Relaxed structures from a DFT study of the reaction Ge-H* + MoO2Cl2 → Ge-MoO2Cl* + HCl (ligand exchange on a hydrogen-ended surface) on Ge(100)-(2×1), with one H on each dimer atom

They can include metastable forms and reference structures, such as a clean host or a free molecule. Learned potentials proposed many of the starting structures, and made any amorphous part.

A slab (Cl2Ge56H24MoO2), relaxed in r2SCAN+rVV10 with the first 32 atoms held:
85
Lattice="11.3135 0 0 0 11.3135 0 0 0 27.5" pbc="T T F"
H 3.677 0.849 6.007
H 9.331 0.846 6
H 4.808 1.98 6.007
H 10.467 1.982 6
H 0.846 3.674 6
H 6.505 3.677 6.007
H 1.982 4.811 6
H 7.637 4.808 6.007
H 3.674 6.503 6
H 9.334 6.505 6.007
H 4.811 7.639 6
H 10.465 7.637 6.007
H 0.849 9.334 6.007
H 6.503 9.331 6
H 1.98 10.465 6.007
H 7.639 10.467 6
Ge 2.828 0 6.937
Ge 8.485 0 6.937
Ge 0 2.828 6.937
Ge 5.657 2.828 6.937
Ge 2.828 5.657 6.937
Ge 8.485 5.657 6.937
Ge 0 8.485 6.937
Ge 5.657 8.485 6.937
Ge 1.414 1.414 8.352
Ge 7.071 1.414 8.352
Ge 4.243 4.243 8.352
Ge 9.899 4.243 8.352
Ge 1.414 7.071 8.352
Ge 7.071 7.071 8.352
Ge 4.243 9.899 8.352
Ge 9.899 9.899 8.352
Ge 11.289 0.022 9.755
Ge 8.507 2.804 9.756
Ge 2.807 2.851 9.758
Ge 0.022 5.635 9.759
Ge 5.636 5.679 9.756
Ge 2.851 8.463 9.757
Ge 8.463 8.507 9.76
Ge 5.679 11.292 9.76
Ge 4.243 1.416 11.086
Ge 7.072 4.242 11.08
Ge 9.899 7.07 11.086
Ge 1.411 9.899 11.078
Ge 9.895 1.408 11.251
Ge 1.415 4.243 11.254
Ge 4.25 7.077 11.25
Ge 7.069 9.898 11.257
Ge 5.659 2.832 12.447
Ge 8.481 5.655 12.444
Ge 0 8.488 12.445
Ge 2.824 11.311 12.44
Ge 11.307 2.823 12.703
Ge 2.837 5.664 12.703
Ge 5.661 8.486 12.723
Ge 8.484 11.309 12.721
Ge 1.485 1.329 13.991
Ge 6.995 1.504 14.01
Ge 4.332 4.177 13.999
Ge 9.814 4.314 13.993
Ge 7.155 6.985 14.011
Ge 1.344 7.156 13.992
Ge 9.985 9.815 14.015
Ge 4.152 9.978 14.001
Ge 5.089 0.563 15.219
Ge 3.333 2.326 15.241
Ge 10.809 6.163 15.24
Ge 9.048 7.918 15.243
Ge 7.954 3.367 15.274
Ge 6.189 5.133 15.277
Ge 2.297 9.015 15.268
Ge 0.535 10.783 15.27
O 5.878 8.789 16.434
H 5.424 0.226 16.691
H 2.968 2.685 16.691
H 8.338 2.992 16.716
H 5.813 5.509 16.72
H 11.179 5.793 16.686
H 8.714 8.24 16.709
H 2.673 8.632 16.709
H 0.163 11.17 16.712
Cl 7.997 10.913 17.832
Mo 6.33 9.385 17.946
O 6.9 8.071 18.814
Cl 4.511 10.113 19.058

A slab (Cl2Ge56H24MoO2), relaxed in r2SCAN+rVV10 with the first 32 atoms held:
85
Lattice="11.3135 0 0 0 11.3135 0 0 0 27.5" pbc="T T F"
H 3.677 0.849 6.007
H 9.331 0.846 6
H 4.808 1.98 6.007
H 10.467 1.982 6
H 0.846 3.674 6
H 6.505 3.677 6.007
H 1.982 4.811 6
H 7.637 4.808 6.007
H 3.674 6.503 6
H 9.334 6.505 6.007
H 4.811 7.639 6
H 10.465 7.637 6.007
H 0.849 9.334 6.007
H 6.503 9.331 6
H 1.98 10.465 6.007
H 7.639 10.467 6
Ge 2.828 0 6.937
Ge 8.485 0 6.937
Ge 0 2.828 6.937
Ge 5.657 2.828 6.937
Ge 2.828 5.657 6.937
Ge 8.485 5.657 6.937
Ge 0 8.485 6.937
Ge 5.657 8.485 6.937
Ge 1.414 1.414 8.352
Ge 7.071 1.414 8.352
Ge 4.243 4.243 8.352
Ge 9.899 4.243 8.352
Ge 1.414 7.071 8.352
Ge 7.071 7.071 8.352
Ge 4.243 9.899 8.352
Ge 9.899 9.899 8.352
Ge 11.29 0.021 9.756
Ge 2.807 2.85 9.759
Ge 8.507 2.805 9.756
Ge 0.022 5.635 9.759
Ge 5.635 5.68 9.756
Ge 2.852 8.464 9.756
Ge 8.463 8.507 9.76
Ge 5.679 11.292 9.76
Ge 4.243 1.414 11.088
Ge 7.071 4.242 11.079
Ge 9.899 7.071 11.088
Ge 1.414 9.899 11.079
Ge 9.894 1.409 11.25
Ge 1.414 4.243 11.254
Ge 4.248 7.076 11.25
Ge 7.071 9.899 11.257
Ge 5.661 2.83 12.446
Ge 8.481 5.655 12.445
Ge 0.002 8.489 12.445
Ge 2.827 11.309 12.445
Ge 11.307 2.821 12.703
Ge 2.835 5.663 12.703
Ge 5.659 8.487 12.721
Ge 8.483 11.311 12.721
Ge 1.484 1.327 13.994
Ge 6.993 1.501 14.011
Ge 4.329 4.173 13.994
Ge 9.813 4.312 13.993
Ge 7.149 6.984 14.01
Ge 1.345 7.157 13.994
Ge 9.987 9.821 14.01
Ge 4.156 9.978 14.01
Ge 5.095 0.561 15.228
Ge 3.336 2.32 15.236
Ge 10.807 6.164 15.236
Ge 9.048 7.923 15.226
Ge 7.955 3.36 15.272
Ge 6.188 5.125 15.273
Ge 2.297 9.016 15.273
Ge 0.532 10.782 15.273
H 5.415 0.239 16.697
H 2.972 2.684 16.686
H 8.339 2.98 16.712
H 5.805 5.505 16.713
H 11.17 5.801 16.686
H 8.727 8.245 16.695
H 2.677 8.632 16.713
H 0.152 11.166 16.713
O 6.115 8.935 17.132
O 8.041 10.868 17.116
Mo 7.085 9.903 18.108
Cl 8.354 8.651 19.489
Cl 5.83 11.164 19.493

A slab (Cl2Ge56H24MoO2), relaxed in r2SCAN+rVV10 with the first 32 atoms held:
85
Lattice="11.3135 0 0 0 11.3135 0 0 0 27.5" pbc="T T F"
H 3.677 0.849 6.007
H 9.331 0.846 6
H 4.808 1.98 6.007
H 10.467 1.982 6
H 0.846 3.674 6
H 6.505 3.677 6.007
H 1.982 4.811 6
H 7.637 4.808 6.007
H 3.674 6.503 6
H 9.334 6.505 6.007
H 4.811 7.639 6
H 10.465 7.637 6.007
H 0.849 9.334 6.007
H 6.503 9.331 6
H 1.98 10.465 6.007
H 7.639 10.467 6
Ge 2.828 0 6.937
Ge 8.485 0 6.937
Ge 0 2.828 6.937
Ge 5.657 2.828 6.937
Ge 2.828 5.657 6.937
Ge 8.485 5.657 6.937
Ge 0 8.485 6.937
Ge 5.657 8.485 6.937
Ge 1.414 1.414 8.352
Ge 7.071 1.414 8.352
Ge 4.243 4.243 8.352
Ge 9.899 4.243 8.352
Ge 1.414 7.071 8.352
Ge 7.071 7.071 8.352
Ge 4.243 9.899 8.352
Ge 9.899 9.899 8.352
Ge 11.291 0.021 9.756
Ge 8.507 2.806 9.757
Ge 2.806 2.85 9.758
Ge 0.021 5.635 9.759
Ge 5.635 5.681 9.755
Ge 2.852 8.464 9.756
Ge 8.463 8.507 9.76
Ge 5.679 11.291 9.76
Ge 4.242 1.415 11.085
Ge 7.071 4.247 11.078
Ge 9.899 7.071 11.087
Ge 1.414 9.898 11.08
Ge 9.893 1.407 11.251
Ge 1.414 4.242 11.254
Ge 4.248 7.075 11.251
Ge 7.072 9.9 11.257
Ge 5.659 2.834 12.439
Ge 8.482 5.657 12.448
Ge 0 8.489 12.445
Ge 2.825 11.311 12.445
Ge 11.307 2.821 12.703
Ge 2.833 5.664 12.704
Ge 5.663 8.484 12.721
Ge 8.485 11.308 12.723
Ge 1.481 1.326 13.996
Ge 6.993 1.506 13.999
Ge 4.329 4.173 13.992
Ge 9.814 4.313 13.994
Ge 7.156 6.985 14.018
Ge 1.341 7.156 13.993
Ge 9.984 9.814 14.013
Ge 4.152 9.974 14.006
Ge 5.092 0.568 15.211
Ge 3.331 2.325 15.239
Ge 10.806 6.163 15.242
Ge 7.955 3.358 15.27
Ge 6.188 5.121 15.272
Ge 9.05 7.924 15.251
Ge 2.291 9.016 15.271
Ge 0.526 10.782 15.275
O 8.168 11.095 16.473
H 5.427 0.233 16.684
H 2.975 2.683 16.692
H 8.339 2.979 16.71
H 5.802 5.495 16.714
H 11.18 5.79 16.687
H 8.726 8.257 16.716
H 2.673 8.631 16.71
H 0.147 11.161 16.716
Cl 5.994 8.973 17.78
Mo 7.5 10.656 17.957
O 8.767 10.076 18.886
Cl 6.753 1.174 19.039

A slab (Cl2Ge56H24MoO2), relaxed in r2SCAN+rVV10 with the first 32 atoms held:
85
Lattice="11.3135 0 0 0 11.3135 0 0 0 27.5" pbc="T T F"
H 3.677 0.848 6.007
H 9.331 0.846 6
H 4.808 1.98 6.007
H 10.467 1.982 6
H 0.846 3.674 6
H 6.505 3.677 6.007
H 1.982 4.811 6
H 7.637 4.808 6.007
H 3.674 6.503 6
H 9.334 6.505 6.007
H 4.811 7.639 6
H 10.465 7.637 6.007
H 0.848 9.334 6.007
H 6.503 9.331 6
H 1.98 10.465 6.007
H 7.639 10.467 6
Ge 2.828 0 6.937
Ge 8.485 0 6.937
Ge 0 2.828 6.937
Ge 5.657 2.828 6.937
Ge 2.828 5.657 6.937
Ge 8.485 5.657 6.937
Ge 0 8.485 6.937
Ge 5.657 8.485 6.937
Ge 1.414 1.414 8.352
Ge 7.071 1.414 8.352
Ge 4.243 4.243 8.352
Ge 9.899 4.243 8.352
Ge 1.414 7.071 8.352
Ge 7.071 7.071 8.352
Ge 4.243 9.899 8.352
Ge 9.899 9.899 8.352
Ge 11.291 0.021 9.758
Ge 2.806 2.85 9.759
Ge 8.506 2.806 9.756
Ge 0.022 5.634 9.758
Ge 5.635 5.681 9.757
Ge 2.853 8.464 9.755
Ge 8.463 8.507 9.76
Ge 5.678 11.292 9.76
Ge 4.242 1.414 11.087
Ge 7.07 4.241 11.08
Ge 9.9 7.07 11.086
Ge 1.419 9.9 11.079
Ge 9.892 1.409 11.251
Ge 1.414 4.243 11.254
Ge 4.246 7.077 11.252
Ge 7.071 9.901 11.258
Ge 5.66 2.829 12.445
Ge 8.483 5.652 12.444
Ge 0.006 8.488 12.439
Ge 2.829 11.311 12.449
Ge 8.479 0.001 12.723
Ge 11.306 2.822 12.704
Ge 2.834 5.663 12.705
Ge 5.655 8.492 12.721
Ge 1.485 1.331 13.995
Ge 6.985 1.5 14.014
Ge 4.326 4.17 13.992
Ge 9.811 4.31 13.998
Ge 7.144 6.98 14.002
Ge 1.344 7.158 13.994
Ge 9.991 9.824 13.997
Ge 4.158 9.986 14.021
Ge 3.334 2.322 15.243
Ge 10.809 6.161 15.242
Ge 9.051 7.922 15.204
Ge 5.097 0.567 15.254
Ge 7.953 3.355 15.275
Ge 6.186 5.121 15.27
Ge 2.292 9.018 15.274
Ge 0.529 10.786 15.27
O 8.26 10.98 16.5
H 5.427 0.247 16.72
H 2.964 2.695 16.689
H 8.332 2.975 16.716
H 5.797 5.508 16.706
H 11.163 5.813 16.697
H 8.707 8.253 16.677
H 2.662 8.632 16.716
H 0.147 11.17 16.709
Cl 6.115 8.775 17.715
Mo 7.814 10.256 17.956
O 7.224 0.176 18.923
Cl 9.64 9.488 19.035

A slab (ClGe56H23MoO2), relaxed in r2SCAN+rVV10 with the first 32 atoms held:
83
Lattice="11.3135 0 0 0 11.3135 0 0 0 27.5" pbc="T T F"
H 3.677 0.849 6.007
H 9.331 0.846 6
H 4.808 1.98 6.007
H 10.467 1.982 6
H 0.846 3.674 6
H 6.505 3.677 6.007
H 1.982 4.811 6
H 7.637 4.808 6.007
H 3.674 6.503 6
H 9.334 6.505 6.007
H 4.811 7.639 6
H 10.465 7.637 6.007
H 0.849 9.334 6.007
H 6.503 9.331 6
H 1.98 10.465 6.007
H 7.639 10.467 6
Ge 2.828 0 6.937
Ge 8.485 0 6.937
Ge 0 2.828 6.937
Ge 5.657 2.828 6.937
Ge 2.828 5.657 6.937
Ge 8.485 5.657 6.937
Ge 0 8.485 6.937
Ge 5.657 8.485 6.937
Ge 1.414 1.414 8.352
Ge 7.071 1.414 8.352
Ge 4.243 4.243 8.352
Ge 9.899 4.243 8.352
Ge 1.414 7.071 8.352
Ge 7.071 7.071 8.352
Ge 4.243 9.899 8.352
Ge 9.899 9.899 8.352
Ge 11.291 0.021 9.758
Ge 8.508 2.804 9.755
Ge 2.806 2.851 9.76
Ge 0.022 5.636 9.758
Ge 5.634 5.679 9.758
Ge 2.851 8.463 9.757
Ge 8.462 8.509 9.76
Ge 5.677 11.293 9.758
Ge 4.243 1.414 11.086
Ge 7.066 4.235 11.079
Ge 9.899 7.072 11.084
Ge 1.419 9.902 11.082
Ge 9.898 1.413 11.253
Ge 1.414 4.245 11.256
Ge 4.241 7.071 11.255
Ge 7.068 9.902 11.255
Ge 8.488 5.645 12.435
Ge 0.007 8.483 12.442
Ge 2.832 11.312 12.448
Ge 5.657 2.827 12.45
Ge 8.474 0.009 12.715
Ge 0.001 2.826 12.711
Ge 2.83 5.658 12.719
Ge 5.648 8.496 12.716
Ge 1.501 1.335 13.999
Ge 6.98 1.497 14.017
Ge 4.33 4.163 14.006
Ge 9.805 4.311 13.999
Ge 7.137 6.97 13.978
Ge 1.336 7.162 14.01
Ge 9.99 9.833 13.984
Ge 4.155 9.988 14.018
Ge 10.782 6.173 15.246
Ge 9.009 7.956 15.223
Ge 5.123 0.532 15.283
Ge 3.36 2.3 15.264
Ge 7.949 3.358 15.276
Ge 6.189 5.127 15.28
Ge 2.291 9.024 15.279
Ge 0.529 10.793 15.264
H 5.496 0.159 16.722
H 2.968 2.684 16.7
H 8.341 2.982 16.712
H 5.806 5.522 16.711
H 11.134 5.815 16.7
H 2.663 8.643 16.72
H 0.137 11.187 16.695
Mo 8.596 8.497 17.691
O 7.618 9.871 17.66
O 7.706 7.176 18.246
Cl 10.589 8.792 18.725

A slab (ClGe56H23MoO2), relaxed in r2SCAN+rVV10 with the first 32 atoms held:
83
Lattice="11.3135 0 0 0 11.3135 0 0 0 27.5" pbc="T T F"
H 3.677 0.849 6.007
H 9.331 0.846 6
H 4.808 1.98 6.007
H 10.467 1.982 6
H 0.846 3.674 6
H 6.505 3.677 6.007
H 1.982 4.811 6
H 7.637 4.808 6.007
H 3.674 6.503 6
H 9.334 6.505 6.007
H 4.811 7.639 6
H 10.465 7.637 6.007
H 0.849 9.334 6.007
H 6.503 9.331 6
H 1.98 10.465 6.007
H 7.639 10.467 6
Ge 2.828 0 6.937
Ge 8.485 0 6.937
Ge 0 2.828 6.937
Ge 5.657 2.828 6.937
Ge 2.828 5.657 6.937
Ge 8.485 5.657 6.937
Ge 0 8.485 6.937
Ge 5.657 8.485 6.937
Ge 1.414 1.414 8.352
Ge 7.071 1.414 8.352
Ge 4.243 4.243 8.352
Ge 9.899 4.243 8.352
Ge 1.414 7.071 8.352
Ge 7.071 7.071 8.352
Ge 4.243 9.899 8.352
Ge 9.899 9.899 8.352
Ge 11.291 0.023 9.758
Ge 8.508 2.805 9.757
Ge 2.806 2.85 9.76
Ge 0.022 5.634 9.758
Ge 5.635 5.679 9.758
Ge 2.852 8.462 9.755
Ge 8.462 8.508 9.759
Ge 5.677 11.293 9.757
Ge 4.242 1.413 11.086
Ge 7.068 4.237 11.082
Ge 9.899 7.07 11.082
Ge 1.422 9.905 11.079
Ge 9.899 1.415 11.255
Ge 1.412 4.242 11.256
Ge 4.243 7.072 11.252
Ge 7.068 9.902 11.254
Ge 5.658 2.825 12.448
Ge 8.489 5.649 12.441
Ge 0.013 8.481 12.433
Ge 2.831 -0.001 12.451
Ge 8.475 0.009 12.716
Ge 0 2.826 12.719
Ge 2.832 5.655 12.71
Ge 5.648 8.496 12.714
Ge 1.494 1.326 14.007
Ge 6.983 1.501 14.019
Ge 4.322 4.155 13.999
Ge 9.81 4.32 14.01
Ge 7.137 6.979 13.982
Ge 1.347 7.164 13.998
Ge 10.001 9.833 13.976
Ge 4.161 9.99 14.017
Ge 10.799 6.188 15.247
Ge 9.016 7.959 15.22
Ge 5.125 0.533 15.284
Ge 3.357 2.296 15.265
Ge 7.947 3.366 15.279
Ge 6.178 5.126 15.263
Ge 2.3 9.021 15.274
Ge 0.53 10.78 15.279
H 5.497 0.163 16.724
H 2.973 2.687 16.701
H 8.327 2.995 16.72
H 5.786 5.52 16.695
H 11.157 5.834 16.7
H 2.679 8.629 16.711
H 0.132 11.16 16.711
O 7.036 9.359 17.595
Mo 8.418 8.392 17.668
O 9.72 9.298 18.24
Cl 8.121 6.41 18.719

A slab (ClGe56H23MoO2), relaxed in r2SCAN+rVV10 with the first 32 atoms held:
83
Lattice="11.3135 0 0 0 11.3135 0 0 0 27.5" pbc="T T F"
H 3.677 0.848 6.007
H 9.331 0.846 6
H 4.808 1.98 6.007
H 10.467 1.982 6
H 0.846 3.674 6
H 6.505 3.677 6.007
H 1.982 4.811 6
H 7.637 4.808 6.007
H 3.674 6.503 6
H 9.334 6.505 6.007
H 4.811 7.639 6
H 10.465 7.637 6.007
H 0.848 9.334 6.007
H 6.503 9.331 6
H 1.98 10.465 6.007
H 7.639 10.467 6
Ge 2.828 0 6.937
Ge 8.485 0 6.937
Ge 0 2.828 6.937
Ge 5.657 2.828 6.937
Ge 2.828 5.657 6.937
Ge 8.485 5.657 6.937
Ge 0 8.485 6.937
Ge 5.657 8.485 6.937
Ge 1.414 1.414 8.352
Ge 7.071 1.414 8.352
Ge 4.243 4.243 8.352
Ge 9.899 4.243 8.352
Ge 1.414 7.071 8.352
Ge 7.071 7.071 8.352
Ge 4.243 9.899 8.352
Ge 9.899 9.899 8.352
Ge 11.29 0.022 9.761
Ge 2.808 2.85 9.76
Ge 8.508 2.802 9.754
Ge 0.026 5.633 9.755
Ge 5.634 5.678 9.761
Ge 2.849 8.463 9.757
Ge 8.462 8.51 9.759
Ge 5.678 11.295 9.757
Ge 4.245 1.415 11.089
Ge 7.066 4.228 11.077
Ge 9.901 7.069 11.075
Ge 1.417 9.903 11.086
Ge 9.898 1.417 11.258
Ge 1.415 4.244 11.255
Ge 4.24 7.074 11.256
Ge 7.069 9.906 11.254
Ge 8.492 5.64 12.42
Ge 0.003 8.475 12.442
Ge 5.659 2.825 12.458
Ge 2.835 11.31 12.45
Ge 8.473 0.012 12.723
Ge 0 2.831 12.717
Ge 2.828 5.657 12.717
Ge 5.651 8.498 12.71
Ge 7.157 6.98 13.948
Ge 1.5 1.334 13.997
Ge 6.983 1.502 14.034
Ge 4.33 4.17 14.007
Ge 9.808 4.325 14.005
Ge 1.336 7.161 14.01
Ge 9.992 9.832 13.989
Ge 4.164 9.987 14.02
Ge 9.005 7.935 15.247
Ge 5.11 0.542 15.285
Ge 3.353 2.31 15.262
Ge 7.947 3.376 15.278
Ge 6.193 5.152 15.26
Ge 10.79 6.182 15.268
Ge 2.304 9.018 15.274
Ge 0.542 10.784 15.264
H 5.452 0.183 16.736
H 2.964 2.688 16.701
H 8.335 3.022 16.721
H 5.823 5.564 16.692
H 11.138 5.826 16.722
H 2.67 8.637 16.715
H 0.169 11.17 16.702
O 6.346 8.713 17.145
Mo 7.998 8.995 17.358
Cl 8.507 11.203 17.493
O 8.552 8.097 18.668

A slab (ClGe56H23MoO2), relaxed in r2SCAN+rVV10 with the first 32 atoms held:
83
Lattice="11.3135 0 0 0 11.3135 0 0 0 27.5" pbc="T T F"
H 3.677 0.849 6.007
H 9.331 0.846 6
H 4.808 1.98 6.007
H 10.467 1.982 6
H 0.846 3.674 6
H 6.505 3.677 6.007
H 1.982 4.811 6
H 7.637 4.808 6.007
H 3.674 6.503 6
H 9.334 6.505 6.007
H 4.811 7.639 6
H 10.465 7.637 6.007
H 0.849 9.334 6.007
H 6.503 9.331 6
H 1.98 10.465 6.007
H 7.639 10.467 6
Ge 2.828 0 6.937
Ge 8.485 0 6.937
Ge 0 2.828 6.937
Ge 5.657 2.828 6.937
Ge 2.828 5.657 6.937
Ge 8.485 5.657 6.937
Ge 0 8.485 6.937
Ge 5.657 8.485 6.937
Ge 1.414 1.414 8.352
Ge 7.071 1.414 8.352
Ge 4.243 4.243 8.352
Ge 9.899 4.243 8.352
Ge 1.414 7.071 8.352
Ge 7.071 7.071 8.352
Ge 4.243 9.899 8.352
Ge 9.899 9.899 8.352
Ge 11.291 0.023 9.76
Ge 2.807 2.85 9.76
Ge 8.507 2.808 9.758
Ge 0.023 5.631 9.754
Ge 5.635 5.68 9.761
Ge 2.856 8.462 9.753
Ge 8.46 8.508 9.759
Ge 5.675 11.293 9.757
Ge 4.243 1.414 11.088
Ge 7.068 4.24 11.088
Ge 9.901 7.069 11.075
Ge 1.429 9.904 11.073
Ge 9.895 1.417 11.256
Ge 1.413 4.242 11.255
Ge 4.24 7.072 11.257
Ge 7.065 9.902 11.253
Ge 8.494 5.655 12.445
Ge 0.02 8.476 12.417
Ge 2.829 0.001 12.453
Ge 5.662 2.82 12.451
Ge 8.472 0.004 12.713
Ge 11.311 2.83 12.717
Ge 2.826 5.656 12.717
Ge 5.645 8.498 12.72
Ge 9.994 9.81 13.944
Ge 1.486 1.328 14.005
Ge 6.983 1.491 14.025
Ge 4.323 4.156 13.996
Ge 9.808 4.322 14.014
Ge 7.138 6.984 13.991
Ge 1.333 7.162 14.004
Ge 4.153 9.988 14.025
Ge 9.034 7.967 15.248
Ge 5.113 0.543 15.284
Ge 3.347 2.303 15.26
Ge 7.951 3.354 15.277
Ge 6.185 5.118 15.263
Ge 10.788 6.183 15.271
Ge 2.284 9.023 15.275
Ge 0.507 10.776 15.258
H 5.462 0.191 16.735
H 2.968 2.692 16.698
H 8.331 2.988 16.719
H 5.794 5.494 16.699
H 11.148 5.835 16.724
H 2.648 8.636 16.716
H 0.095 11.147 16.69
O 8.201 10.698 17.008
Mo 8.032 9.052 17.352
Cl 5.869 8.429 17.627
O 9.031 8.639 18.642
